Relaxed structures: InPt on amorphous ZrO2

The learned potential PET-MAD made the oxide and the electrode by melting and quenching. DFT then relaxed the atoms toward forces of 0.1 eV/Å.

A periodic stack of oxide and electrode (In30O84Pt29Zr42), relaxed in r2SCAN:
185
Lattice="10.5 0 0 0 10.5 0 0 0 26.2865" pbc="T T T"
O 6.586 5.856 0.024
Zr 3.327 3.046 0.078
Zr 1.004 6.443 0.251
Zr 9.293 9.828 0.59
O 7.961 8.142 0.732
Zr 9.935 2.848 0.759
Zr 6.691 1.549 0.942
O 0.387 4.72 1.062
O 0.144 8.225 1.124
O 0.141 0.879 1.183
O 3.46 0.978 1.211
O 5.162 3.219 1.182
O 4.949 8.615 1.232
O 7.893 3.309 1.347
O 7.601 10.368 1.719
Zr 6.622 4.92 1.813
O 4.735 6.086 1.849
O 2.489 3.157 2.005
O 2.475 9.266 2.112
O 2.001 6.54 2.155
Zr 1.79 0.67 2.387
Zr 6.988 8.474 2.426
O 7.485 6.446 2.822
Zr 3.778 7.714 2.752
O 5.827 1.38 2.927
O 10.285 3.009 2.85
Zr 1.234 4.565 3.1
Zr 0.693 8.089 3.131
Zr 4.272 2.869 3.215
O 8.83 8.54 3.437
O 5.844 4.241 3.633
O 10.444 6.179 3.6
O 0.502 10.126 3.649
O 5.413 8.287 3.874
O 8.537 1.104 3.989
O 2.768 1.409 4.019
O 3.119 4.481 4.092
O 2.433 7.908 4.348
Zr 8.74 6.689 4.588
Zr 6.518 1.039 4.811
Zr 9.437 2.844 4.768
O 8.475 4.684 4.792
O 0.805 3.774 5.038
Zr 9.476 10.125 5.059
O 4.836 2.394 5.194
O 10.371 8.17 5.411
O 7.473 9.694 5.465
Zr 6.411 4.464 5.563
O 6.824 6.624 5.569
O 7.394 2.631 5.676
O 4.977 10.343 5.696
Zr 3.288 0.939 5.899
O 9.972 1.321 6.147
Zr 2.685 4.284 6.066
Zr 5.811 8.401 6.058
Zr 1.946 7.886 6.309
O 1.821 5.937 6.524
O 4.671 4.789 6.569
O 2.078 9.991 6.598
O 3.999 7.851 6.753
O 2.685 2.47 7.082
In 9.46 6.396 7.715
In 9.808 2.305 8.206
Pt 7.923 4.256 8.471
In 6.773 1.788 8.558
Pt 6.626 9.603 8.635
In 5.287 4.821 8.696
In 1.969 9.854 8.879
Pt 7.105 6.977 8.973
In 4.42 7.801 9.027
Pt 0.897 7.449 9.229
In 2.239 2.832 9.344
Pt 0.251 4.67 9.335
In 9.173 9.063 9.502
Pt 2.83 5.473 9.9
In 4.45 0.073 10.105
Pt 0.402 0.963 10.189
Pt 4.809 2.687 10.208
In 7.787 5.183 11.02
Pt 5.236 6.279 11.219
Pt 2.825 7.841 11.349
In 6.695 8.734 11.457
In 6.969 2.022 11.647
Pt 8.792 0.129 11.684
In 0.503 6.116 11.727
Pt 0.405 8.862 11.719
Pt 2.702 1.569 11.838
In 3.676 4.16 12.148
In 10.407 2.327 12.494
Pt 4.416 9.795 12.649
Pt 9.204 4.663 13.245
Pt 6.352 4.082 13.27
Pt 7.053 6.778 13.378
In 4.215 7.169 13.557
Pt 6.823 0.102 13.662
In 1.867 10.043 13.651
In 9.198 8.907 13.837
In 4.696 1.807 14.061
Pt 1.962 2.27 14.38
In 0.935 4.812 14.664
In 8.036 2.507 14.752
Pt 3.821 4.419 14.765
Pt 10.209 0.822 14.868
Pt 4.141 9.891 15.434
Pt 8.677 6.76 15.499
In 6.446 8.444 15.579
In 6.293 5.149 15.752
Pt 4.15 6.876 16.131
Pt 7.845 0.178 16.249
Pt 0.597 2.903 16.694
In 2.769 1.317 16.83
In 2.325 8.589 17.042
In 2.549 4.871 17.141
Pt 0.468 6.523 17.077
Pt 7.084 2.981 17.218
In 9.081 4.686 17.192
In 9.421 8.746 17.173
In 5.571 0.738 17.461
Pt 0.734 0.015 17.937
In 9.168 1.554 18.173
O 6.495 3.649 19.347
O 4.738 5.933 19.514
O 5.441 0.534 19.693
O 8.467 5.688 19.655
O 7.086 8.627 19.938
O 3.385 2.582 20.098
Zr 0.058 5.902 20.124
Zr 6.59 6.73 20.085
O 8.146 1.67 20.154
O 1.191 7.587 20.188
O 10.252 3.736 20.287
Zr 4.866 3.935 20.406
O 2.01 5.121 20.366
Zr 0.796 9.616 20.441
Zr 8.13 3.713 20.602
O 3.02 9.222 20.643
Zr 3.221 6.91 20.736
Zr 7.139 0.008 20.779
Zr 3.757 0.551 20.877
O 1.458 1.019 20.951
Zr 1.542 3.088 20.987
O 9.296 9.745 21.004
O 6.653 5.133 21.444
O 5.181 7.478 21.437
O 5.662 2.803 22.042
O 4.024 4.927 21.982
O 10.061 6.071 22.009
O 5.425 10.37 22.203
O 8.643 3.587 22.611
O 3.28 1.39 22.69
O 2.842 7.096 22.68
O 0.734 9.163 22.688
O 7.767 0.656 22.827
O 1.495 3.613 22.953
Zr 9.251 9.711 23.046
Zr 5.444 8.438 23.163
O 7.52 8.421 23.158
Zr 6.026 4.556 23.357
O 10.217 1 23.696
Zr 2.905 5.111 23.697
Zr 5.107 1.55 23.761
Zr 9.71 5.206 23.794
O 7.707 5.707 23.89
Zr 1.995 8.375 24.038
O 3.828 9.345 24.028
Zr 1.682 1.387 24.132
Zr 8.523 2.159 24.067
O 4.842 6.106 24.1
O 4.22 3.549 24.295
O 1.237 6.261 24.404
O 6.626 2.843 24.5
O 9.232 9.095 25.022
O 3.561 1.359 25.119
O 9.586 3.593 25.087
Zr 7.807 7.387 25.153
O 5.836 8.131 25.16
O 1.732 10.12 25.199
O 9.596 6.403 25.494
O 5.715 0.539 25.742
O 1.414 2.591 25.723
O 3.045 5.137 25.931
O 2.845 7.814 25.944
O 8.536 1.304 26.063
Zr 4.681 6.678 26.15
Zr 3.796 9.942 26.192

A periodic stack of oxide and electrode (In30O84Pt29Zr42), relaxed in r2SCAN:
185
Lattice="10.5 0 0 0 10.5 0 0 0 26.9406" pbc="T T T"
Zr 6.928 1.11 0.041
O 5.547 9.923 0.034
Zr 6.845 5.6 0.089
O 8.253 7.338 0.265
Zr 1.846 3.382 0.364
O 8.05 9.923 0.423
O 2.709 1.482 0.514
Zr 9.202 3.354 0.785
O 0.36 4.854 0.998
O 2.94 6.662 1.046
O 0.193 7.404 1.401
O 0.285 2.319 1.529
O 5.59 1.632 1.596
O 7.971 2.002 1.659
Zr 2.142 8.631 1.661
Zr 9.117 8.796 1.72
O 3.222 3.725 1.808
O 8.234 4.966 1.762
O 5.644 5.3 1.752
O 0.526 9.871 1.936
O 3.61 10.012 2.253
Zr 3.772 1.762 2.392
Zr 3.785 5.705 2.705
Zr 10.424 5.891 2.864
O 8.145 7.573 3.074
Zr 10.471 0.976 3.177
O 8.882 10.089 3.269
Zr 7.028 5.652 3.392
O 2.783 7.743 3.403
O 2.017 1.475 3.528
Zr 6.915 1.678 3.478
O 5.258 7.012 3.514
O 1.636 5.186 3.57
O 6.319 10.13 3.594
O 6.433 3.756 3.82
Zr 4.612 8.979 3.942
O 8.96 2.117 3.969
O 4.724 1.69 4.172
O 9.105 5.121 4.183
O 0.127 7.355 4.293
O 3.905 4.524 4.413
Zr 7.739 8.983 4.763
O 0.401 0.295 5.203
O 3.124 9.725 5.157
Zr 2.271 1.053 5.425
Zr 2.023 4.369 5.443
O 7.174 6.33 5.432
Zr 1.841 7.774 5.381
O 0.685 2.952 5.455
Zr 5.186 3.299 5.527
O 5.861 8.646 5.596
O 6.958 2.265 5.723
O 8.337 0.026 5.869
Zr 9.304 6.099 5.924
O 3.54 6.909 5.923
Zr 9.025 2.429 5.992
O 3.229 2.703 6.203
O 0.949 5.909 6.266
O 8.99 8.106 6.332
Zr 5.436 6.86 6.593
O 8.951 4.307 6.866
O 5.157 4.806 6.878
O 1.218 8.908 6.921
Zr 9.893 9.882 7.018
O 9.769 1.404 7.536
Pt 4.846 8.282 8.928
In 2.223 8.732 8.904
In 8.415 4.362 9.037
In 4.796 4.75 9.056
Pt 6.82 6.499 9.271
In 4.714 0.441 9.361
In 7.41 9.126 9.425
In 8.816 1.465 9.585
Pt 6.357 2.652 9.894
Pt 10.057 9.534 9.872
In 1.721 5.133 9.966
In 1.362 1.005 10.194
Pt 3.518 2.682 10.216
In 9.255 6.909 10.441
Pt 10.329 3.406 10.793
Pt 1.213 7.644 11.148
In 3.979 7.645 11.568
Pt 5.849 9.585 11.619
Pt 3.831 4.959 11.822
In 6.477 5.033 11.79
Pt 3.235 10.491 12.019
Pt 8.033 2.599 12.143
In 8.47 10.325 12.21
In 5.439 1.671 12.332
Pt 7.521 7.612 12.434
In 2.267 2.523 12.645
Pt 9.069 5.242 12.637
Pt 1.253 5.229 12.681
Pt 0.613 10.243 12.771
Pt 10.249 2.827 13.547
In 10.394 7.681 13.578
Pt 5.843 3.57 14.217
In 6.059 9.361 14.297
In 3.597 5.329 14.465
In 2.701 9.452 14.497
In 7.425 5.982 14.618
Pt 4.401 1.049 14.776
Pt 8.764 9.575 14.824
In 7.86 1.852 14.9
In 0.329 0.878 15.25
Pt 2.319 2.994 15.274
In 0.209 4.822 15.276
Pt 1.811 7.168 15.537
Pt 9.65 7.32 16.25
Pt 6.81 7.907 16.41
Pt 5.618 5.234 16.469
Pt 2.606 0.636 16.905
In 4.831 2.752 16.851
In 4.151 7.476 16.905
Pt 2.834 5.161 17.368
In 5.169 10.179 17.401
Pt 7.25 1.363 17.499
In 1.115 8.912 17.51
In 7.916 5.765 17.747
In 8.488 9.508 17.686
Pt 0.055 5.108 17.849
Pt 10.417 0.812 17.942
In 1.635 2.859 18.037
In 8.967 3.028 18.597
O 4.821 9.426 19.674
O 1.373 8.466 19.846
Zr 2.534 5.851 19.957
O 0.7 5.173 20.063
O 8.237 8.829 20.054
O 5.816 2.468 20.524
O 3.315 4.231 20.582
O 8.67 3.671 20.689
Zr 3.077 9.314 20.751
Zr 6.415 9.07 20.87
Zr 10.079 8.875 20.967
O 3.546 7.236 21.182
O 2.906 0.85 21.296
Zr 4.082 2.645 21.441
O 9.796 0.232 21.563
Zr 10.069 4.887 21.635
O 9.625 6.85 21.562
Zr 7.038 3.188 21.91
O 6.469 7.4 22.097
O 6.996 10.399 22.22
O 4.588 9.318 22.255
O 1.471 9.257 22.384
O 5.398 4.232 22.588
O 1.497 5.796 22.713
O 8.148 4.812 22.948
O 5.288 1.909 23.071
O 0.083 3.553 23.112
Zr 4.514 7.238 23.054
Zr 1.851 0.758 23.158
O 2.749 2.822 23.2
Zr 8.166 6.871 23.221
O 9.351 8.667 23.154
Zr 8.916 0.246 23.37
O 8.107 2.195 23.375
Zr 5.537 0.007 23.738
Zr 0.888 7.612 23.791
O 2.853 7.841 24.146
O 0.166 0.814 24.156
Zr 1.695 4.374 24.167
O 9.926 6.041 24.29
O 3.291 0.244 24.411
O 4.218 5.703 24.431
Zr 4.84 3.493 24.558
Zr 9.08 3.619 24.561
O 5.23 8.576 24.615
O 7.333 10.233 24.822
O 7.274 6.897 24.918
O 5.3 1.515 25.579
O 1.692 5.951 25.623
O 0.219 8.147 25.58
O 0.403 3.501 25.675
O 3.099 3.621 25.685
O 6.215 4.141 25.79
Zr 3.523 7.02 26.002
O 8.435 2.296 26.092
Zr 6.837 8.562 26.108
O 8.73 4.866 26.226
Zr 3.79 0.195 26.397
Zr 10.229 6.391 26.416
O 2.862 8.909 26.701
O 5.461 7.098 26.786

A periodic stack of oxide and electrode (In30O84Pt29Zr42), relaxed in r2SCAN:
185
Lattice="10.5 0 0 0 10.5 0 0 0 26.7475" pbc="T T T"
Zr 4.438 0.823 0.064
O 2.834 2.393 0.128
O 5.45 5.663 0.134
Zr 7.501 9.721 0.115
O 5.4 2.763 0.22
Zr 3.768 4.342 0.232
Zr 7.484 2.41 0.322
O 9.393 3.462 0.321
O 1.476 8.396 0.537
O 0.714 0.998 0.837
O 9.448 9.044 0.891
O 8.595 0.845 1
O 2.658 5.906 1.004
O 6.152 0.462 1.187
O 7.754 6.259 1.161
O 3.093 10.445 1.191
O 0.023 6.053 1.631
O 1.179 3.55 1.74
Zr 5.768 6.963 1.678
O 4.403 8.372 1.95
O 7.054 8.618 2.005
Zr 2.32 1.773 2.207
O 7.437 3.32 2.17
Zr 9.603 4.012 2.341
O 3.873 4.046 2.354
Zr 9.003 7.394 2.433
Zr 2.368 8.804 2.38
Zr 9.876 0.181 2.481
O 4.33 1.502 2.545
Zr 2.122 5.198 2.994
Zr 5.401 10.081 2.993
O 1.418 0.14 3.124
Zr 5.643 2.946 3.099
O 0.015 8.657 3.191
O 9.929 2.183 3.262
O 8.637 5.465 3.365
O 5.763 6.273 3.495
O 2.27 7.12 3.56
O 6.426 1.14 3.895
O 3.627 9.789 3.927
O 0.358 4.542 4.096
O 8.826 10.331 4.159
O 2.269 2.321 4.288
O 8.493 7.606 4.531
O 6.154 9.189 4.804
O 5.419 3.489 4.942
O 2.858 5.087 4.968
Zr 2.374 0.264 5.194
Zr 6.146 7.157 5.203
Zr 0.198 2.684 5.262
Zr 9.217 5.646 5.259
Zr 10.085 8.919 5.327
Zr 7.374 0.175 5.513
O 0.393 0.689 5.617
O 1.696 8.917 5.731
O 0.162 6.904 5.84
O 9.016 3.676 5.935
Zr 2.415 6.937 5.921
Zr 3.437 3.363 5.955
O 4.386 7.255 6.019
O 7.268 5.677 6.068
O 3.533 1.286 6.463
O 7.073 1.747 6.658
O 1.505 3.322 6.669
O 8.682 9.54 6.671
Zr 6.786 3.699 6.766
O 4.781 3.938 7.31
In 3.323 0.7 8.63
Pt 2.118 6.546 8.567
In 1.312 3.948 8.882
In 8.884 10.079 8.941
In 4.421 5.276 9.02
In 4.214 8.37 9.339
In 1.081 8.852 9.346
Pt 7.068 4.24 9.375
In 9.152 2.655 9.524
Pt 6.552 6.982 9.497
Pt 0.823 1.094 9.723
In 9.153 6.03 9.681
In 5.892 1.848 9.778
Pt 6.498 9.742 10.044
Pt 3.21 2.822 10.421
Pt 8.565 8.244 11.092
Pt 5.281 4.372 11.509
Pt 10.333 4.385 11.516
Pt 2.594 7.92 11.592
In 2.647 0.565 11.817
In 2.599 5.174 11.802
Pt 0.363 9.722 11.841
Pt 9.814 1.708 12.044
In 6.31 6.925 12.159
In 0.103 6.963 12.331
Pt 4.836 9.457 12.265
Pt 5.138 1.745 12.383
In 7.497 0.198 12.45
In 7.706 3.537 12.549
Pt 2.514 2.336 13.887
Pt 9.118 9.042 13.919
In 3.803 7.563 14.005
In 0.156 3.637 14.104
In 4.686 3.997 14.124
Pt 2.299 5.272 14.573
In 0.911 10.447 14.558
In 4.353 0.244 14.702
Pt 9.152 1.435 14.74
Pt 6.463 1.95 14.79
Pt 6.236 6.214 14.79
Pt 0.948 7.677 14.838
In 6.82 9.005 15.246
Pt 8.196 4.067 15.274
In 8.931 6.668 15.31
Pt 2.551 1.432 16.449
Pt 0.236 4.794 16.622
Pt 3.116 7.351 16.585
Pt 5.705 4.095 16.672
In 2.981 4.366 17.005
Pt 7.854 1.909 17.134
In 0.018 2.114 17.138
Pt 5.029 9.465 17.325
In 5.649 6.721 17.538
In 0.537 7.313 17.633
In 5.108 1.657 17.668
In 2.374 9.69 17.782
Pt 8.357 7.124 18.101
In 7.625 9.912 18.201
In 8.001 4.409 18.256
O 1.671 6.547 19.651
O 4.928 1.546 19.98
O 2.534 9.942 20.046
O 4.175 4.677 20.168
Zr 4.657 9.991 20.307
O 7.137 4.09 20.362
O 10.147 8.597 20.46
O 6.675 9.732 20.502
O 0.71 1.781 20.82
Zr 3.32 6.35 20.79
Zr 0.783 10.268 20.944
Zr 5.287 3.271 20.955
O 4.583 7.911 21.032
O 9.765 4.899 21.059
Zr 0.342 6.714 21.125
Zr 8.182 8.733 21.249
O 7.073 6.832 21.317
Zr 0.369 3.352 21.913
Zr 7.907 5.077 21.94
O 1.654 5.071 22.003
O 1.862 7.666 22.102
O 9.232 10.341 22.226
O 4.277 0.079 22.374
O 9.331 7.182 22.532
O 4.053 2.851 22.619
O 6.324 4.048 22.706
O 4.121 5.873 22.707
O 1.599 10.29 22.716
Zr 5.664 7.162 22.82
O 9.201 2.959 22.932
O 6.737 1.357 23.066
O 7.102 8.848 23.17
Zr 2.885 1.26 23.389
O 1.604 2.916 23.564
Zr 8.712 1.1 23.727
Zr 2.712 4.795 23.826
O 4.452 8.429 23.849
O 7.234 6.198 23.907
Zr 2.367 8.488 23.886
Zr 5.678 10.189 23.93
Zr 5.799 2.924 24.279
Zr 8.891 7.841 24.415
O 4.461 1.321 24.724
O 2.394 6.624 24.775
O 4.266 4.175 24.947
O 0.467 8.256 24.881
O 10.383 1.404 25.118
O 8.975 9.814 25.106
O 2.296 10.276 25.078
O 7.226 1.113 25.42
O 7.284 3.789 25.419
O 9.519 6.227 25.598
O 1.638 4.506 25.777
O 7.386 7.863 25.864
O 5.491 9.742 25.888
Zr 7.469 5.742 26.003
Zr 0.398 9.998 26.09
Zr 0.702 2.775 26.394
Zr 0.999 6.557 26.493

A periodic stack of oxide and electrode (In30O84Pt29Zr42), relaxed in r2SCAN:
185
Lattice="10.5 0 0 0 10.5 0 0 0 26.2246" pbc="T T T"
O 8.983 2.821 0.033
Zr 8.07 5.354 0.029
Zr 7.03 1.764 0.137
Zr 7.653 8.71 0.068
O 8.473 0.039 0.203
Zr 4.401 6.42 0.156
Zr 4.3 9.865 0.344
O 2.591 5.846 0.659
O 0.664 3.739 1.129
O 0.214 1.093 1.208
O 8.6 7.211 1.168
O 0.389 8.935 1.347
O 3.843 8.135 1.399
O 2.971 0.356 1.522
O 5.44 1.068 1.533
O 6.19 9.004 1.741
O 3.304 3.524 1.839
O 8.244 4.506 1.94
O 0.549 6.445 1.891
O 5.521 6.06 1.951
Zr 9.602 2.706 2.084
O 7.772 1.746 2.159
Zr 1.869 4.835 2.367
Zr 1.208 0.001 2.541
Zr 3.979 1.949 2.725
Zr 9.757 7.651 2.876
Zr 6.897 0.065 3.006
Zr 4.921 7.744 3.109
Zr 6.79 4.955 3.241
O 8.688 9.493 3.158
O 10.334 1.32 3.625
O 0.058 3.863 3.635
O 3.093 6.377 3.563
O 5.361 3.495 3.736
O 2.403 1.241 3.859
O 8.211 6.482 3.912
O 0.67 9.071 4.045
O 5.271 0.896 4.181
O 6.226 8.897 4.348
O 2.552 3.859 4.443
O 3.622 8.824 4.471
O 5.645 6.243 4.605
O 0.287 6.516 4.556
O 7.79 0.934 4.838
O 7.783 3.862 4.762
Zr 1.041 2.456 4.928
Zr 2.039 7.536 4.87
Zr 9.471 10.338 4.997
Zr 4.009 4.991 5.207
Zr 9.517 4.979 5.222
Zr 6.31 2.383 5.337
Zr 7.372 7.458 5.666
O 8.799 8.746 5.924
Zr 4.938 9.782 5.875
O 0.396 0.824 6.075
O 2.912 6.341 6.218
O 0.066 3.696 6.323
O 5.13 3.794 6.353
O 8.501 6.039 6.622
O 5.68 0.96 6.685
O 5.97 8.319 6.829
In 1.042 0.164 8.057
In 1.944 7.306 8.435
Pt 3.499 9.594 8.425
In 4.878 3.869 8.593
In 0.162 3.052 8.667
Pt 2.857 1.988 8.839
In 9.072 6.32 8.793
In 5.527 0.856 8.931
In 5.306 7.542 8.855
Pt 7.408 2.77 9.137
Pt 2.404 4.663 9.143
Pt 10.238 8.698 9.287
Pt 9.284 0.875 9.551
Pt 6.715 5.412 9.658
Pt 0.018 4.878 10.65
In 7.944 9.13 10.695
Pt 3.322 6.742 10.778
In 3.839 9.368 11.297
Pt 2.863 1.332 11.492
In 8.11 3.736 11.547
In 0.794 7.365 11.465
Pt 8.549 6.628 11.625
Pt 5.885 7.509 11.616
In 0.437 10.432 11.607
In 2.517 4.116 11.728
Pt 5.246 4.628 11.782
Pt 8.133 0.957 12.084
Pt 0.254 2.554 12.152
In 5.456 2.027 12.451
In 3.746 6.961 13.477
In 6.801 9.521 13.507
Pt 9.832 4.799 13.582
Pt 1.632 8.868 13.553
In 6.669 5.842 13.746
Pt 4.047 10.446 13.791
In 2.17 1.932 14.048
In 9.807 7.462 13.977
Pt 3.869 4.283 14.09
Pt 7.479 3.276 14.198
In 9.472 1.485 14.421
In 1.464 4.971 15.218
In 5.477 2.007 15.429
Pt 7.509 7.692 15.498
Pt 9.688 9.515 15.628
Pt 3.325 8.454 15.652
Pt 5.649 9.851 15.947
In 8.621 5.116 16.02
Pt 0.98 0.786 16.136
Pt 3.001 2.925 16.473
In 5.372 7.253 17.023
In 7.859 0.228 17.142
In 3.402 0.35 17.155
In 1.241 8.305 17.177
Pt 3.212 5.768 17.297
Pt 7.833 2.944 17.388
In 0.226 2.905 17.561
In 5.265 4.034 17.631
Pt 0.291 5.661 17.652
In 8.962 7.825 17.779
O 5.808 6.738 19.165
O 1.261 2.61 19.648
O 1.108 9.636 19.614
O 1.594 6.412 19.925
O 3.579 0.945 19.953
Zr 7.589 3.574 19.982
O 5.49 3.693 20.022
O 3.576 8.28 19.965
Zr 4.012 6.339 20.17
O 6.406 9.341 20.211
Zr 8.22 10.319 20.22
Zr 0.885 4.495 20.377
O 8.201 5.518 20.527
Zr 7.21 7.262 20.575
Zr 1.406 0.853 20.675
O 7.647 1.702 20.653
Zr 1.472 8.157 20.9
O 8.974 8.573 20.905
Zr 4.503 9.84 20.896
O 9.556 3.553 21.035
O 2.958 4.532 20.984
Zr 4.089 2.672 21.051
O 9.967 0.687 21.234
O 5.61 6.496 21.699
O 2.568 9.772 21.911
O 5.019 1.105 22.136
O 2.297 1.977 22.191
O 3.004 7.052 22.16
O 7.321 3.605 22.301
O 0.627 5.247 22.299
O 7.675 10.389 22.356
Zr 8.732 1.83 22.575
Zr 8.922 5.016 22.564
O 8.009 7.058 22.644
O 0.579 8.386 22.72
O 5.045 8.932 22.739
O 4.227 3.576 22.935
Zr 9.129 8.934 23.086
Zr 2.675 5.266 23.168
O 9.662 3.334 23.645
Zr 5.967 0.088 23.699
Zr 6.086 7.124 23.688
Zr 2.763 8.623 23.742
O 9.688 0.287 23.886
Zr 6.02 3.681 24.035
Zr 3.039 1.98 24.112
O 7.258 1.795 24.176
O 7.52 5.201 24.187
O 7.209 8.819 24.243
O 4.734 5.572 24.391
O 2.141 3.871 24.547
O 2.046 6.73 24.516
O 3.681 10.469 24.554
O 4.914 2.157 24.968
O 1.247 1.546 25.065
O 4.413 8.077 25.116
O 9.595 8.391 25.184
Zr 0.292 3.414 25.36
O 1.623 9.088 25.383
O 10.019 5.519 25.515
O 6.094 10.366 25.731
Zr 10.497 10.407 25.728
O 6.603 6.845 25.825
O 6.548 3.807 26.104
Zr 0.75 7.191 26.135

A periodic stack of oxide and electrode (In30O84Pt29Zr42), relaxed in r2SCAN:
185
Lattice="10.5 0 0 0 10.5 0 0 0 26.7438" pbc="T T T"
Zr 1.89 8.572 0.094
O 0.352 9.718 0.203
Zr 9.606 0.788 0.269
O 3.269 4.47 0.509
Zr 7.345 3.328 0.605
Zr 9.777 5.959 0.576
O 3.236 1.581 0.915
O 3.619 6.977 0.923
O 5.738 10.093 0.904
O 0.923 7.005 1.065
O 0.751 4.372 1.168
O 6.244 7.496 1.156
O 0.673 1.795 1.484
O 2.971 9.528 1.519
O 5.818 4.826 1.615
O 8.572 4.681 1.696
O 8.478 9.888 1.689
O 8.529 1.924 1.837
O 6.006 2.241 1.761
Zr 2.313 5.679 1.909
O 8.982 7.175 2.036
Zr 4.592 8.4 2.13
Zr 6.923 0.492 2.481
Zr 2.249 0.767 2.57
Zr 7.221 6.217 2.643
Zr 10.108 3.024 2.894
Zr 5.289 3.569 3.24
Zr 9.361 8.789 3.237
O 0.662 9.761 3.223
O 3.394 4.693 3.337
O 2.848 7.343 3.412
O 5.557 9.69 3.513
O 3.73 2.128 3.585
O 5.426 7.129 3.558
O 0.291 4.723 3.758
O 1.226 2.099 3.975
O 6.872 4.688 3.986
O 3.12 10.182 4.119
O 6.192 1.746 4.18
O 7.921 7.496 4.201
O 8.033 10.075 4.263
O 9.203 2.16 4.558
O 0.126 7.517 4.771
Zr 3.955 6.339 4.949
Zr 1.738 8.791 4.86
Zr 6.443 8.507 5.01
Zr 4.491 0.798 5.053
Zr 2.629 3.467 5.096
O 4.699 4.333 5.346
Zr 0.124 5.586 5.561
Zr 7.623 1.303 5.739
O 2.246 5.467 5.694
Zr 0.243 1.517 5.921
O 8.716 5.261 6.048
O 5.771 6.848 6.002
O 3.279 7.993 6.028
O 1.114 10.241 6.024
O 6.038 10.311 6.09
O 3.366 1.939 6.207
O 0.877 3.418 6.227
Zr 6.732 4.853 6.237
O 6.881 2.905 6.548
O 9.139 0.909 6.923
Pt 9.098 5.596 8.235
In 3.446 7.718 8.235
In 10.286 8.1 8.535
In 4.687 3.47 8.822
Pt 6.298 5.536 8.825
In 1.032 4.88 8.859
In 7.554 10.019 8.916
In 3.719 0.666 9.168
In 0.382 1.127 9.329
Pt 7.879 7.574 9.694
Pt 2.038 9.289 9.731
In 7.867 3.607 9.845
Pt 3.528 5.655 9.846
Pt 6.067 1.481 9.884
Pt 2.276 2.994 10.134
Pt 8.604 1.175 10.904
Pt 9.493 5.54 10.965
In 5.602 6.897 11.151
Pt 10.323 9.486 11.225
In 1.369 7.132 11.403
Pt 6.395 9.529 11.396
Pt 1.801 0.893 11.755
In 0.032 3.114 11.75
Pt 5.936 4.209 11.786
In 3.752 9.537 12.069
Pt 3.975 2.385 12.183
In 8.442 7.918 12.278
In 3.164 4.867 12.404
In 6.424 1.343 12.654
In 8.131 4.596 13.303
Pt 0.589 5.328 13.327
In 9.672 0.531 13.357
Pt 5.399 8.074 13.621
Pt 1.484 9.571 13.71
Pt 2.775 6.993 14.03
In 2.252 1.781 14.273
Pt 5.624 3.218 14.371
Pt 9.999 2.998 14.507
Pt 7.798 7.018 14.64
In 10.426 7.613 14.763
In 5.086 5.762 14.879
Pt 7.741 1.492 15.002
In 3.683 9.146 15.443
In 7.117 9.434 15.468
In 1.953 4.999 15.785
Pt 7.346 4.72 15.983
Pt 3.718 2.944 16.22
Pt 5.269 0.516 16.528
In 9.743 0.692 16.646
Pt 1.241 9.249 16.561
Pt 1.137 2.491 16.686
In 9.667 4.19 17.08
In 6.203 2.82 17.283
Pt 0.319 6.658 17.29
In 8.061 6.758 17.448
In 2.895 0.673 17.683
Pt 8.749 9.157 17.982
In 6.638 10.477 18.717
In 0.688 8.758 19.056
O 2.938 0.617 19.901
O 3.225 7.702 20.16
O 7.01 1.525 20.31
O 1.875 4.2 20.276
O 4.872 5.213 20.537
O 10.333 2.561 20.633
O 8.449 4.431 20.655
O 5.332 10.013 20.747
Zr 0.009 4.821 20.775
Zr 3.038 5.85 20.831
Zr 1.818 1.985 20.929
O 7.243 7.198 20.904
O 0.806 6.619 21.126
Zr 3.301 9.417 21.166
Zr 8.407 2.436 21.333
Zr 6.667 5.358 21.296
O 3.653 2.656 21.648
O 1.362 10.495 21.785
Zr 5.383 1.427 21.851
Zr 6.673 8.792 21.902
O 8.838 9.341 21.933
Zr 0.237 8.617 22.023
O 6.615 3.262 22.134
O 4.855 8.109 22.49
O 0.132 4.527 22.729
O 6.826 0.315 22.791
O 2.845 5.357 22.809
O 2.179 8.253 22.864
O 1.521 2.268 23.017
O 3.681 10.49 22.962
O 9.119 1.78 23.192
O 6.62 5.737 23.254
O 10.004 7.139 23.378
Zr 3.264 3.396 23.612
O 5.038 2.245 23.72
Zr 8.585 10.325 23.769
Zr 1.747 0.415 23.93
Zr 1.235 6.089 23.915
O 0.055 9.807 23.91
O 8.396 4.22 23.978
O 7.463 8.4 23.99
Zr 6.405 3.738 24.244
Zr 3.937 8.485 24.223
Zr 8.359 6.374 24.345
Zr 10.132 3.255 24.383
O 4.569 4.574 24.81
O 1.63 4.107 24.916
O 5.37 9.887 25.109
O 3.097 1.982 25.195
O 2.342 7.215 25.231
O 10.123 5.498 25.337
O 2.788 9.834 25.419
O 0.559 1.599 25.495
O 5.241 7.389 25.461
O 8.189 10.356 25.786
O 6.219 2.313 25.91
O 6.873 4.922 25.996
Zr 4.705 0.986 26.093
O 8.977 2.755 26.188
O 8.36 7.224 26.18
Zr 6.803 8.715 26.185
Zr 4.925 5.654 26.531
Zr 1.935 2.901 26.735
